Relaxed surfaces of GePtS (P213)

Miller indices refer to the conventional cell with roughly a = 5.9 Å. A slab's termination, or an adsorbate's site, needn't be the most stable one. Unless it was free, the lattice is the bulk crystal's, which may come from another functional.

A (310) slab (24 Ge, 24 Pt and 24 S atoms), relaxed in r2SCAN+rVV10:
72
Lattice="5.8805 0 0 0 18.5957 0 0 0 25.2948" pbc="T T F"
Ge 3.833 1.053 7.189
Ge 5.28 4.135 7.308
S 0.864 18.157 7.538
Pt 0.141 1.926 7.727
S 2.424 2.844 7.863
S 5.004 7.559 8.009
S 3.289 10.624 7.992
Pt 5.373 11.277 8.297
Pt 2.824 8.413 8.504
Pt 3.014 17.782 8.481
Ge 2.019 6.209 8.858
Ge 0.509 9.197 8.863
Ge 5.338 17.249 9.12
Pt 5.692 5.513 9.308
Pt 0.234 14.927 9.263
Ge 3.923 14.144 9.384
S 0.886 12.636 9.458
S 2.345 15.773 9.669
S 5.162 1.91 9.898
S 3.525 5.089 10.166
Pt 2.892 2.77 10.305
Pt 3.029 12.132 10.314
Ge 2.219 0.429 10.429
Ge 0.604 3.616 10.691
Ge 3.683 8.51 10.866
Ge 5.309 11.691 11.113
Pt 5.847 18.545 11.214
Pt 0.06 9.333 11.272
S 0.694 6.999 11.359
S 2.315 10.179 11.61
S 5.142 14.893 11.869
Pt 2.958 6.539 12.134
S 3.596 18.145 12.069
Pt 2.902 15.8 12.226
Ge 2.265 13.447 12.305
Ge 0.621 16.636 12.593
Ge 3.561 2.889 12.702
Ge 5.205 6.079 12.99
Pt 5.842 3.726 13.069
S 0.655 1.38 13.226
Pt 0.018 12.987 13.16
S 2.202 4.632 13.426
S 5.255 9.347 13.684
S 3.634 12.527 13.936
Pt 3 10.192 14.023
Pt 2.907 0.981 14.081
Ge 2.368 7.834 14.182
Ge 0.743 11.015 14.429
Ge 3.544 15.91 14.603
Ge 5.16 0.5 14.866
Pt 0.088 7.394 14.981
Pt 5.832 16.755 14.99
S 0.585 14.437 15.129
S 2.222 17.615 15.397
S 5.285 3.752 15.626
S 3.826 6.89 15.836
Ge 0.983 5.382 15.911
Pt 3.174 4.599 16.032
Pt 2.752 14.013 15.987
Ge 2.398 2.276 16.175
Ge 3.449 10.328 16.432
Ge 4.959 13.316 16.436
Pt 0.074 1.744 16.814
Pt 5.764 11.112 16.791
Pt 2.433 8.248 16.997
S 0.349 8.901 17.303
S 2.064 11.967 17.286
S 5.364 16.681 17.432
Pt 3.081 17.6 17.568
S 3.805 1.369 17.757
Ge 2.34 15.39 17.987
Ge 0.892 18.473 18.106
